Relaxed structures: P63/mcm Ti5Si3(0001) on P41212 TeO2(110)

2 cells of Ti5Si3(0001) on 2 of TeO2(110), with [11-20] along [001]; the film is strained by +4.8% and +2.1% in the plane and −1.3% along its normal. The learned potential PET-MAD placed the film on the substrate, for up to three pairs of terminations. DFT then relaxed up to 6 Å on each side of the interface, with the rest of the substrate held and the rest of the film rigid, and the same atoms of each slab alone.

The interface (96 O, 30 Si, 48 Te and 50 Ti atoms), relaxed in r2SCAN+rVV10:
224
Lattice="0 7.6001 0 -13.5083 0 0 0 0 46.08" pbc="T T F"
O -8.369 2.938 6.574
O -1.615 2.938 6.574
Te -9.871 2.231 7.27
Te -3.117 2.231 7.27
Te -7.262 7.58 7.379
Te -0.508 7.58 7.379
O -9.163 0.399 7.576
O -2.409 0.399 7.576
O -7.305 6.059 8.446
O -0.55 6.059 8.446
O -13.187 1.213 8.496
O -6.433 1.213 8.496
O -9.71 2.478 9.178
O -2.956 2.478 9.178
O -10.588 5.314 9.282
O -3.834 5.314 9.282
O -12.237 3.252 10.051
O -5.483 3.252 10.051
O -8.152 4.215 10.304
O -1.398 4.215 10.304
Te -10.238 3.938 10.43
Te -3.483 3.938 10.43
Te -6.966 5.653 10.527
Te -0.212 5.653 10.527
Te -13.419 1.886 10.569
Te -6.665 1.886 10.569
Te -10.203 7.555 10.699
Te -3.449 7.555 10.699
O -8.158 7.076 10.928
O -1.403 7.076 10.928
O -12.25 0.441 11
O -5.496 0.441 11
O -9.763 1.356 11.918
O -3.009 1.356 11.918
O -10.59 6.146 11.917
O -3.836 6.146 11.917
O -13.097 2.395 12.584
O -6.343 2.395 12.584
O -7.132 5.246 12.627
O -0.378 5.246 12.627
O -8.795 3.311 13.54
O -2.041 3.311 13.54
O -11.467 4.289 13.54
O -4.713 4.289 13.54
Te -6.754 3.8 13.793
Te 0 3.8 13.793
Te -9.977 1.9 13.948
Te -3.223 1.9 13.948
Te -10.286 5.7 13.948
Te -3.531 5.7 13.948
Te -6.754 0 14.102
Te 0 0 14.102
O -8.795 0.489 14.355
O -2.041 0.489 14.355
O -11.467 7.111 14.355
O -4.713 7.111 14.355
O -13.101 1.411 15.284
O -6.347 1.411 15.284
O -7.161 6.189 15.284
O -0.407 6.189 15.284
O -9.724 2.389 15.989
O -2.97 2.389 15.989
O -10.539 5.211 15.989
O -3.784 5.211 15.989
O -12.172 3.311 16.918
O -5.418 3.311 16.918
O -8.09 4.289 16.918
O -1.336 4.289 16.918
Te -10.131 3.8 17.171
Te -3.377 3.8 17.171
Te -13.354 1.9 17.325
Te -6.6 1.9 17.325
Te -6.909 5.7 17.325
Te -0.154 5.7 17.325
Te -10.131 0 17.479
Te -3.377 0 17.479
O -12.172 0.489 17.732
O -5.418 0.489 17.732
O -8.09 7.111 17.732
O -1.336 7.111 17.732
O -9.724 1.411 18.661
O -2.97 1.411 18.661
O -10.539 6.189 18.661
O -3.784 6.189 18.661
O -13.101 2.389 19.366
O -6.347 2.389 19.366
O -7.161 5.211 19.366
O -0.407 5.211 19.366
O -8.795 3.311 20.295
O -2.041 3.311 20.295
O -11.467 4.289 20.295
O -4.713 4.289 20.295
Te -6.754 3.8 20.548
Te 0 3.8 20.548
Te -9.977 1.9 20.702
Te -3.223 1.9 20.702
Te -10.286 5.7 20.702
Te -3.531 5.7 20.702
Te -6.754 0 20.856
Te 0 0 20.856
O -8.795 0.489 21.109
O -2.041 0.489 21.109
O -11.467 7.111 21.109
O -4.713 7.111 21.109
O -13.042 1.416 21.998
O -6.351 1.463 21.957
O -0.351 6.179 22.047
O -7.173 6.179 22.115
O -3.005 2.443 22.74
O -4 5.096 22.691
O -9.817 2.38 22.79
O -10.489 5.305 22.807
O -12.229 3.472 23.56
O -1.431 4.477 23.749
O -8.149 4.209 23.785
Te -10.22 3.826 23.942
Te -3.389 3.854 24.004
Te -6.967 5.68 24.022
O -5.634 0.076 24.133
Te -6.713 1.658 24.075
Te -13.454 2.106 24.05
O -5.487 3.05 24.14
Te -3.478 7.384 24.074
Te -0.263 5.916 24.205
O -1.411 7.423 24.191
Te -10.294 0.055 24.338
O -12.176 0.78 24.614
O -8.245 6.904 24.592
O -3.643 5.868 25.123
O -9.56 1.384 25.529
O -3.459 0.977 25.589
O -10.709 6.444 25.712
O -13.415 2.831 25.908
O -6.817 1.319 26.126
O -0.754 5.854 26.132
Ti -8.365 1.116 26.943
Te -1.369 3.143 27.3
Ti -3.613 1.151 27.379
O -4.363 2.791 27.556
O -10.375 4.457 27.634
Ti -10.524 6.188 27.622
O -8.606 6.968 27.568
Te -5.345 6.359 27.664
Te -11.716 1.726 27.815
Te -7.481 3.6 27.755
Ti -0.774 5.889 27.917
O -12.434 6.428 27.962
O -2.212 7.437 28.104
Ti -5.014 3.604 29.074
Ti -10.436 3.485 29.299
Ti -7.592 6.885 29.303
Si -1.334 0.445 29.578
Si -9.846 0.757 29.691
Ti -0.177 2.805 29.717
Si -2.576 4.275 29.734
Ti -3.545 6.67 29.672
Ti -12.385 7.506 29.669
Si -5.433 1.008 29.765
Si -12.326 4.917 29.939
Si -8.185 4.518 29.99
Ti -7.71 2.033 30.404
Ti -3.155 1.915 30.705
Ti -10.107 5.98 30.754
Ti -0.934 5.808 30.888
Si -5.445 2.753 31.858
Si -9.544 3.556 32.011
Si -8.127 7.36 31.988
Ti -5.413 0.027 32.147
Si -1.36 3.448 32.063
Ti -3.703 4.805 32.106
Si -2.791 7.266 32.143
Ti -0.378 1.015 32.179
Ti -10.603 1.073 32.16
Ti -7.056 4.873 32.176
Si -12.239 6.576 32.183
Ti -12.222 3.797 32.257
Ti -7.684 2.05 33.249
Ti -3.236 2.006 33.326
Ti -9.956 5.838 33.347
Ti -0.952 5.787 33.401
Ti -12.21 0.159 34.611
Si -9.575 0.542 34.61
Si -1.357 0.541 34.609
Si -5.462 1.204 34.61
Ti -10.523 2.976 34.611
Ti -0.424 2.998 34.611
Ti -5.456 3.959 34.611
Si -8.111 4.341 34.609
Si -2.821 4.342 34.61
Si -12.216 5.004 34.61
Ti -7.178 6.798 34.611
Ti -3.769 6.776 34.611
Ti -7.706 2.021 35.882
Ti -3.223 2.018 35.883
Ti -9.977 5.819 35.883
Ti -0.952 5.821 35.882
Ti -5.467 0.025 37.075
Ti -10.528 1.053 37.083
Ti -0.399 1.055 37.082
Si -5.463 2.797 37.132
Si -9.556 3.508 37.121
Si -1.375 3.508 37.12
Ti -12.221 3.825 37.075
Ti -7.153 4.855 37.082
Ti -3.774 4.853 37.083
Si -12.217 6.597 37.132
Si -8.13 7.308 37.12
Si -2.801 7.308 37.121
Ti -7.727 2.025 38.554
Ti -3.206 2.023 38.555
Ti -9.96 5.823 38.555
Ti -0.973 5.824 38.554
Ti -12.221 0.247 39.428
Ti -5.466 4.047 39.428
Si -5.466 1.19 39.508
Ti -10.576 2.96 39.457
Ti -0.362 2.967 39.46
Si -12.22 4.99 39.508
Ti -7.117 6.767 39.46
Ti -3.821 6.76 39.457
Si -9.625 0.568 39.571
Si -1.307 0.57 39.567
Si -8.061 4.37 39.567
Si -2.871 4.368 39.571

The strained slab of P63/mcm Ti5Si3(0001) alone (30 Si and 50 Ti atoms), relaxed in r2SCAN+rVV10:
80
Lattice="0 7.6001 0 -13.5083 0 0 0 0 25.6" pbc="T T F"
Ti -7.78 1.715 7.189
Ti -3.255 1.715 7.189
Ti -10.01 5.514 7.189
Ti -1.026 5.514 7.189
Si -5.518 0.884 8.248
Si -12.272 4.683 8.248
Si -9.659 0.27 8.266
Si -1.376 0.27 8.266
Si -8.13 4.071 8.267
Si -2.905 4.071 8.267
Ti -10.464 2.767 8.544
Ti -0.57 2.767 8.544
Ti -7.323 6.567 8.544
Ti -3.711 6.567 8.545
Ti -5.517 3.546 8.578
Ti -12.271 7.345 8.578
Ti -7.75 1.741 9.614
Ti -3.285 1.74 9.614
Ti -10.04 5.54 9.614
Ti -0.996 5.541 9.614
Ti -10.557 0.762 10.875
Ti -0.479 0.762 10.875
Ti -12.272 3.622 10.865
Ti -7.233 4.562 10.875
Ti -3.803 4.562 10.875
Ti -5.518 7.422 10.865
Si -5.518 2.555 10.977
Si -9.63 3.219 10.96
Si -1.407 3.219 10.958
Si -12.272 6.355 10.977
Si -8.161 7.019 10.957
Si -2.876 7.019 10.96
Ti -7.757 1.739 12.163
Ti -3.278 1.739 12.162
Ti -10.032 5.539 12.163
Ti -1.003 5.539 12.163
Si -9.628 0.261 13.434
Si -1.41 0.26 13.433
Si -5.515 0.923 13.434
Ti -10.576 2.695 13.434
Ti -0.477 2.717 13.434
Ti -5.509 3.678 13.435
Si -8.164 4.06 13.433
Si -2.874 4.061 13.434
Si -12.269 4.723 13.434
Ti -7.231 6.517 13.434
Ti -3.822 6.495 13.434
Ti -12.263 7.478 13.435
Ti -7.759 1.74 14.706
Ti -3.276 1.738 14.707
Ti -10.03 5.538 14.707
Ti -1.005 5.54 14.706
Ti -10.581 0.772 15.907
Ti -0.452 0.774 15.906
Si -9.608 3.227 15.945
Si -1.428 3.227 15.944
Ti -12.274 3.544 15.899
Ti -7.206 4.574 15.906
Ti -3.827 4.572 15.907
Si -8.182 7.027 15.944
Si -2.854 7.027 15.945
Ti -5.52 7.344 15.899
Si -5.516 2.516 15.955
Si -12.27 6.316 15.955
Ti -7.779 1.744 17.378
Ti -3.259 1.742 17.379
Ti -10.013 5.542 17.379
Ti -1.025 5.544 17.378
Si -5.519 0.909 18.331
Ti -10.629 2.679 18.281
Ti -0.415 2.686 18.284
Ti -5.519 3.766 18.251
Si -12.273 4.709 18.331
Ti -7.17 6.486 18.284
Ti -3.874 6.479 18.281
Ti -12.273 7.566 18.251
Si -9.678 0.287 18.395
Si -1.36 0.289 18.391
Si -8.114 4.089 18.391
Si -2.924 4.087 18.395

The interface (96 O, 30 Si, 48 Te and 50 Ti atoms), relaxed in r2SCAN+rVV10:
224
Lattice="0 7.6001 0 -13.5083 0 0 0 0 46.08" pbc="T T F"
O -8.707 0.999 6.608
O -1.953 0.999 6.608
Te -13.436 0.448 7.072
Te -6.682 0.448 7.072
Te -10.224 1.982 7.076
Te -3.47 1.982 7.076
O -11.292 0.449 7.341
O -4.538 0.449 7.341
O -13.38 1.951 8.184
O -6.626 1.951 8.184
O -7.098 6.646 8.21
O -0.343 6.646 8.21
O -9.777 2.397 8.887
O -3.023 2.397 8.887
O -10.597 5.323 8.95
O -3.843 5.323 8.95
O -8.072 4.394 9.695
O -1.318 4.394 9.695
O -12.178 3.455 10.037
O -5.424 3.455 10.037
Te -10.144 4.003 10.114
Te -3.39 4.003 10.114
Te -6.894 5.776 10.206
Te -0.14 5.776 10.206
Te -13.394 2.041 10.312
Te -6.64 2.041 10.312
Te -10.146 7.571 10.402
Te -3.392 7.571 10.402
O -12.237 0.549 10.48
O -5.483 0.549 10.48
O -8.149 7.1 10.763
O -1.395 7.1 10.763
O -9.803 1.386 11.626
O -3.049 1.386 11.626
O -10.64 6.176 11.611
O -3.886 6.176 11.611
O -7.152 5.154 12.245
O -0.398 5.154 12.245
O -13.082 2.323 12.386
O -6.328 2.323 12.386
O -8.795 3.311 13.252
O -2.041 3.311 13.252
O -11.467 4.289 13.252
O -4.713 4.289 13.252
Te -6.754 3.8 13.505
Te 0 3.8 13.505
Te -9.977 1.9 13.659
Te -3.223 1.9 13.659
Te -10.286 5.7 13.659
Te -3.531 5.7 13.659
Te -6.754 0 13.814
Te 0 0 13.814
O -8.795 0.489 14.067
O -2.041 0.489 14.067
O -11.467 7.111 14.067
O -4.713 7.111 14.067
O -13.101 1.411 14.995
O -6.347 1.411 14.995
O -7.161 6.189 14.995
O -0.407 6.189 14.995
O -9.724 2.389 15.701
O -2.97 2.389 15.701
O -10.539 5.211 15.701
O -3.784 5.211 15.701
O -12.172 3.311 16.629
O -5.418 3.311 16.629
O -8.09 4.289 16.629
O -1.336 4.289 16.629
Te -10.131 3.8 16.882
Te -3.377 3.8 16.882
Te -13.354 1.9 17.036
Te -6.6 1.9 17.036
Te -6.909 5.7 17.036
Te -0.154 5.7 17.036
Te -10.131 0 17.191
Te -3.377 0 17.191
O -12.172 0.489 17.444
O -5.418 0.489 17.444
O -8.09 7.111 17.444
O -1.336 7.111 17.444
O -9.724 1.411 18.372
O -2.97 1.411 18.372
O -10.539 6.189 18.372
O -3.784 6.189 18.372
O -13.101 2.389 19.078
O -6.347 2.389 19.078
O -7.161 5.211 19.078
O -0.407 5.211 19.078
O -8.795 3.311 20.006
O -2.041 3.311 20.006
O -11.467 4.289 20.006
O -4.713 4.289 20.006
Te -6.754 3.8 20.259
Te 0 3.8 20.259
Te -9.977 1.9 20.413
Te -3.223 1.9 20.413
Te -10.286 5.7 20.413
Te -3.531 5.7 20.413
Te -6.754 0 20.568
Te 0 0 20.568
O -8.795 0.489 20.821
O -2.041 0.489 20.821
O -11.467 7.111 20.821
O -4.713 7.111 20.821
O -0.393 6.139 21.66
O -7.147 6.227 21.72
O -12.994 1.377 21.755
O -6.371 1.465 21.826
O -9.916 2.201 22.523
O -3.014 2.439 22.495
O -10.557 5.145 22.531
O -3.917 5.209 22.481
O -8.12 3.968 23.143
O -1.347 4.43 23.294
Te -3.206 3.929 23.626
Te -6.701 1.619 23.739
Te -13.466 1.835 23.734
O -12.229 3.322 23.675
Te -10.194 3.677 23.652
Te -0.134 5.891 23.755
O -5.544 3.041 23.916
O -1.319 7.307 23.931
O -5.461 0.172 24.081
Te -7.013 5.196 24.073
O -8.247 6.656 24.348
Te -10.083 7.4 24.389
O -12.23 0.621 24.453
Te -3.611 0.353 24.718
O -3.654 6.185 25.425
O -0.78 2.545 25.616
O -10.743 6.071 25.628
O -9.473 1.053 25.673
O -7.507 4.402 25.724
O -0.486 5.516 25.706
O -4.168 1.441 26.174
O -6.904 0.983 26.496
Te -0.298 3.939 26.779
O -2.178 4.214 27.242
Te -5.975 4.182 27.313
Ti -3.434 5.635 27.279
Ti -8.466 0.863 27.41
Te -1.579 0.27 27.497
Te -11.805 0.968 27.516
Ti -10.678 5.953 27.532
Ti -5.428 1.098 27.602
O -8.872 6.643 27.563
O -4.788 6.945 27.687
O -12.276 5.7 28.521
Si -9.483 3.757 29.33
Ti -8.496 6.203 29.426
Ti -2.037 2.341 29.491
Si -4.321 3.736 29.495
Ti -5.216 6.257 29.482
Ti -13.428 6.952 29.51
Ti -6.956 3.256 29.625
Si -6.912 0.644 29.658
Si -2.842 7.455 29.723
Ti -12.006 2.293 29.809
Si -0.271 4.135 29.798
Si -10.714 7.56 29.81
Ti -11.402 5.126 30.398
Ti -4.635 1.422 30.649
Ti -2.433 5.128 30.614
Ti -9.068 1.521 30.695
Si -0.085 5.877 31.916
Si -9.509 6.661 31.923
Ti -11.903 0.359 32.04
Ti -1.719 0.371 32.003
Si -6.855 2.165 32.025
Si -2.773 2.835 32.007
Ti -8.54 4.199 31.977
Ti -5.2 4.218 31.991
Si -4.202 6.682 31.962
Ti -6.859 7.037 32.017
Si -10.937 2.859 32.087
Ti -0.101 3.112 32.13
Ti -11.375 5.181 33.211
Ti -2.341 5.168 33.23
Ti -9.079 1.367 33.262
Ti -4.621 1.37 33.252
Si -6.854 0.552 34.505
Ti -11.892 2.346 34.506
Ti -1.793 2.324 34.506
Ti -6.86 3.308 34.506
Si -9.496 3.69 34.505
Si -4.205 3.69 34.504
Si -0.1 4.352 34.505
Ti -8.547 6.124 34.506
Ti -5.138 6.146 34.506
Ti -0.106 7.108 34.506
Si -10.959 7.49 34.504
Si -2.741 7.49 34.505
Ti -9.093 1.367 35.778
Ti -4.611 1.37 35.777
Ti -11.365 5.17 35.777
Ti -2.339 5.167 35.778
Ti -11.918 0.403 36.977
Ti -1.788 0.401 36.978
Si -6.853 2.145 37.027
Si -10.941 2.857 37.015
Si -2.761 2.856 37.016
Ti -0.095 3.173 36.97
Ti -8.542 4.201 36.978
Ti -5.164 4.203 36.977
Si -0.099 5.945 37.027
Si -9.515 6.656 37.016
Si -4.187 6.657 37.015
Ti -6.849 6.973 36.97
Ti -4.59 1.373 38.449
Ti -11.344 5.173 38.449
Ti -9.11 1.371 38.45
Ti -2.356 5.171 38.45
Ti -6.85 3.395 39.323
Ti -0.096 7.195 39.323
Si -6.85 0.538 39.403
Ti -11.954 2.316 39.355
Ti -1.741 2.308 39.352
Si -0.096 4.338 39.403
Ti -8.495 6.108 39.352
Ti -5.2 6.116 39.355
Si -9.446 3.716 39.466
Si -4.255 3.719 39.462
Si -11.009 7.519 39.462
Si -2.692 7.516 39.466

The interface (96 O, 30 Si, 48 Te and 50 Ti atoms), relaxed in r2SCAN+rVV10:
224
Lattice="0 7.6001 0 -13.5083 0 0 0 0 48" pbc="T T F"
O -8.369 2.938 6.753
O -1.615 2.938 6.753
Te -9.871 2.231 7.45
Te -3.117 2.231 7.45
Te -7.262 7.58 7.558
Te -0.508 7.58 7.558
O -9.163 0.399 7.756
O -2.409 0.399 7.756
O -7.305 6.059 8.626
O -0.55 6.059 8.626
O -13.187 1.213 8.676
O -6.433 1.213 8.676
O -9.71 2.478 9.358
O -2.956 2.478 9.358
O -10.588 5.314 9.462
O -3.834 5.314 9.462
O -12.237 3.252 10.231
O -5.483 3.252 10.231
O -8.152 4.215 10.484
O -1.398 4.215 10.484
Te -10.238 3.938 10.61
Te -3.483 3.938 10.61
Te -13.419 1.886 10.749
Te -6.665 1.886 10.749
Te -6.966 5.653 10.707
Te -0.212 5.653 10.707
Te -10.203 7.555 10.879
Te -3.449 7.555 10.879
O -8.158 7.076 11.108
O -1.403 7.076 11.108
O -12.25 0.441 11.18
O -5.496 0.441 11.18
O -9.763 1.356 12.098
O -3.009 1.356 12.098
O -10.59 6.146 12.097
O -3.836 6.146 12.097
O -13.097 2.395 12.764
O -6.343 2.395 12.764
O -7.132 5.246 12.806
O -0.378 5.246 12.806
O -8.795 3.311 13.72
O -2.041 3.311 13.72
O -11.467 4.289 13.72
O -4.713 4.289 13.72
Te -6.754 3.8 13.973
Te 0 3.8 13.973
Te -9.977 1.9 14.128
Te -3.223 1.9 14.128
Te -10.286 5.7 14.128
Te -3.531 5.7 14.128
Te -6.754 0 14.282
Te 0 0 14.282
O -8.795 0.489 14.535
O -2.041 0.489 14.535
O -11.467 7.111 14.535
O -4.713 7.111 14.535
O -13.101 1.411 15.463
O -6.347 1.411 15.463
O -7.161 6.189 15.463
O -0.407 6.189 15.463
O -9.724 2.389 16.169
O -2.97 2.389 16.169
O -10.539 5.211 16.169
O -3.784 5.211 16.169
O -12.172 3.311 17.098
O -5.418 3.311 17.098
O -8.09 4.289 17.098
O -1.336 4.289 17.098
Te -10.131 3.8 17.35
Te -3.377 3.8 17.35
Te -13.354 1.9 17.505
Te -6.6 1.9 17.505
Te -6.909 5.7 17.505
Te -0.154 5.7 17.505
Te -10.131 0 17.659
Te -3.377 0 17.659
O -12.172 0.489 17.912
O -5.418 0.489 17.912
O -8.09 7.111 17.912
O -1.336 7.111 17.912
O -9.724 1.411 18.841
O -2.97 1.411 18.841
O -10.539 6.189 18.841
O -3.784 6.189 18.841
O -13.101 2.389 19.546
O -6.347 2.389 19.546
O -7.161 5.211 19.546
O -0.407 5.211 19.546
O -8.795 3.311 20.474
O -2.041 3.311 20.474
O -11.467 4.289 20.474
O -4.713 4.289 20.474
Te -6.754 3.8 20.727
Te 0 3.8 20.727
Te -9.977 1.9 20.882
Te -3.223 1.9 20.882
Te -10.286 5.7 20.882
Te -3.531 5.7 20.882
Te -6.754 0 21.036
Te 0 0 21.036
O -8.795 0.489 21.289
O -2.041 0.489 21.289
O -11.467 7.111 21.289
O -4.713 7.111 21.289
O -13.116 1.427 22.108
O -7.167 6.183 22.17
O -6.358 1.41 22.321
O -0.384 6.211 22.38
O -9.672 2.353 22.86
O -3.032 2.464 22.935
O -10.555 5.175 22.936
O -3.811 5.196 22.913
O -12.089 3.227 23.721
O -8.038 4.191 23.664
Te -10.168 3.706 24.104
O -1.349 4.379 24.084
Te -6.705 1.807 24.219
O -5.507 3.241 24.235
Te -3.332 3.875 24.176
Te -6.835 5.526 24.203
Te -10.24 0.067 24.251
Te -0.159 5.865 24.277
O -12.228 0.246 24.508
Te -13.281 1.964 24.565
O -8.011 7.045 24.594
Te -3.515 7.513 24.699
O -5.543 0.472 24.849
O -1.368 7.135 24.898
O -9.81 1.47 25.336
O -3.93 5.927 25.505
O -10.18 6.309 25.732
O -7.377 5.11 26.124
O -3.327 1.054 26.237
O -12.768 2.438 26.236
Te -8.504 6.51 26.749
Ti -4.214 1.669 27.755
O -4.106 3.466 27.875
Te -8.584 2.302 28.017
O -9.307 5.197 27.96
O -5.839 1.029 28.112
Te -1.942 5.99 28.119
O -10.782 0.106 28.216
O -12.538 5.128 28.184
Te -0.531 2.146 28.458
Ti -10.978 5.925 28.605
O -3.6 0.754 29.342
Ti -3.722 4.425 29.413
Ti -6.853 1.135 29.727
Ti -10.297 1.015 29.753
Ti -8.642 4.199 29.848
Ti -13.483 4.908 29.776
Ti -1.701 0.157 30.128
Si -4.261 6.916 30.058
Si -6.012 3.526 30.296
Si -11.12 3.564 30.285
Si -8.514 6.8 30.301
Si -1.874 2.957 30.419
Si -12.586 7.322 30.407
Ti -4.06 1.833 31.103
Ti -13 2.101 31.105
Ti -6.279 5.915 31.105
Ti -10.719 5.879 31.297
Si -4.459 4.33 32.366
Si -11.187 0.598 32.477
Si -5.898 0.581 32.527
Si -1.766 1.314 32.485
Si -12.562 4.389 32.478
Si -8.492 5.117 32.489
Ti -8.54 0.251 32.637
Ti -6.848 3.038 32.637
Ti -10.165 3.063 32.625
Ti -3.437 6.852 32.553
Ti -1.691 4.069 32.656
Ti -0.069 6.847 32.664
Ti -13.03 2.091 33.777
Ti -3.994 2.068 33.762
Ti -10.732 5.884 33.825
Ti -6.254 5.872 33.769
Ti -1.738 0.141 35.071
Ti -10.214 1.103 35.071
Ti -6.805 1.125 35.071
Si -1.744 2.897 35.071
Si -11.147 3.559 35.069
Si -5.857 3.558 35.07
Ti -8.492 3.941 35.071
Ti -3.46 4.902 35.071
Ti -0.051 4.925 35.071
Si -8.498 6.697 35.071
Si -12.611 7.359 35.07
Si -4.393 7.359 35.069
Ti -13.014 2.082 36.33
Ti -3.987 2.08 36.342
Ti -10.741 5.88 36.342
Ti -6.259 5.882 36.33
Ti -8.508 0.238 37.579
Si -11.167 0.625 37.557
Si -5.865 0.576 37.563
Si -1.717 1.279 37.561
Ti -10.204 3.058 37.577
Ti -6.783 3.051 37.59
Ti -1.754 4.038 37.579
Si -12.619 4.375 37.563
Si -4.413 4.425 37.557
Si -8.471 5.079 37.561
Ti -3.45 6.858 37.577
Ti -0.029 6.851 37.59
Ti -3.993 2.08 38.84
Ti -10.748 5.88 38.84
Ti -13.005 2.076 39.02
Ti -6.25 5.876 39.02
Ti -1.762 0.105 39.89
Ti -10.178 1.098 39.916
Ti -6.809 1.135 39.921
Ti -8.516 3.904 39.89
Ti -3.424 4.898 39.916
Ti -0.055 4.935 39.921
Si -1.78 2.882 40.094
Si -5.845 3.524 40.145
Si -11.113 3.578 40.125
Si -8.534 6.682 40.094
Si -12.599 7.324 40.145
Si -4.359 7.378 40.125
Ti -3.978 2.084 41.246
Ti -10.732 5.884 41.246

The strained slab of P63/mcm Ti5Si3(0001) alone (30 Si and 50 Ti atoms), relaxed in r2SCAN+rVV10:
80
Lattice="0 7.6001 0 -13.5083 0 0 0 0 25.6" pbc="T T F"
Ti -4.035 1.953 6.604
Ti -10.789 5.753 6.604
Si -1.823 2.813 7.705
Si -11.145 3.424 7.688
Si -5.926 3.389 7.678
Si -8.578 6.613 7.705
Si -12.68 7.189 7.678
Si -4.391 7.223 7.688
Ti -10.316 0.924 7.931
Ti -6.763 0.951 7.941
Ti -3.562 4.724 7.931
Ti -0.009 4.751 7.941
Ti -1.817 0.068 7.965
Ti -8.571 3.868 7.965
Ti -13.071 1.952 8.834
Ti -6.317 5.752 8.834
Ti -4.031 1.948 9.015
Ti -10.785 5.748 9.015
Ti -6.83 2.926 10.24
Ti -0.076 6.726 10.24
Ti -8.55 0.085 10.255
Si -5.9 0.441 10.316
Si -11.223 0.48 10.314
Si -1.775 1.156 10.321
Ti -10.261 2.927 10.253
Ti -1.796 3.885 10.255
Si -12.654 4.241 10.316
Si -4.469 4.28 10.314
Si -8.53 4.956 10.321
Ti -3.507 6.727 10.253
Ti -13.066 1.945 11.532
Ti -4.034 1.949 11.527
Ti -10.788 5.749 11.527
Ti -6.312 5.745 11.532
Ti -1.789 0.009 12.8
Ti -10.265 0.971 12.8
Ti -6.856 0.993 12.8
Si -1.795 2.765 12.799
Si -11.198 3.427 12.798
Si -5.908 3.427 12.799
Ti -8.543 3.809 12.8
Ti -3.511 4.771 12.8
Ti -0.102 4.793 12.8
Si -8.549 6.565 12.799
Si -12.662 7.227 12.799
Si -4.444 7.228 12.798
Ti -4.038 1.948 14.07
Ti -13.064 1.95 14.059
Ti -10.792 5.748 14.07
Ti -6.31 5.75 14.059
Ti -8.559 0.107 15.308
Si -5.916 0.444 15.292
Si -11.218 0.493 15.286
Si -1.768 1.147 15.29
Ti -10.255 2.926 15.306
Ti -6.834 2.919 15.319
Ti -1.805 3.907 15.308
Si -12.67 4.244 15.292
Si -4.463 4.293 15.286
Si -8.522 4.947 15.29
Ti -3.501 6.726 15.306
Ti -0.08 6.719 15.319
Ti -4.044 1.948 16.569
Ti -10.798 5.748 16.569
Ti -13.055 1.944 16.749
Ti -6.301 5.744 16.749
Ti -10.229 0.966 17.645
Ti -6.859 1.003 17.65
Ti -8.567 3.773 17.619
Ti -3.475 4.766 17.645
Ti -0.105 4.803 17.65
Ti -1.812 7.573 17.619
Si -1.831 2.75 17.823
Si -8.585 6.55 17.823
Si -11.164 3.446 17.853
Si -5.896 3.392 17.874
Si -12.65 7.192 17.874
Si -4.41 7.247 17.853
Ti -4.029 1.952 18.975
Ti -10.783 5.752 18.975
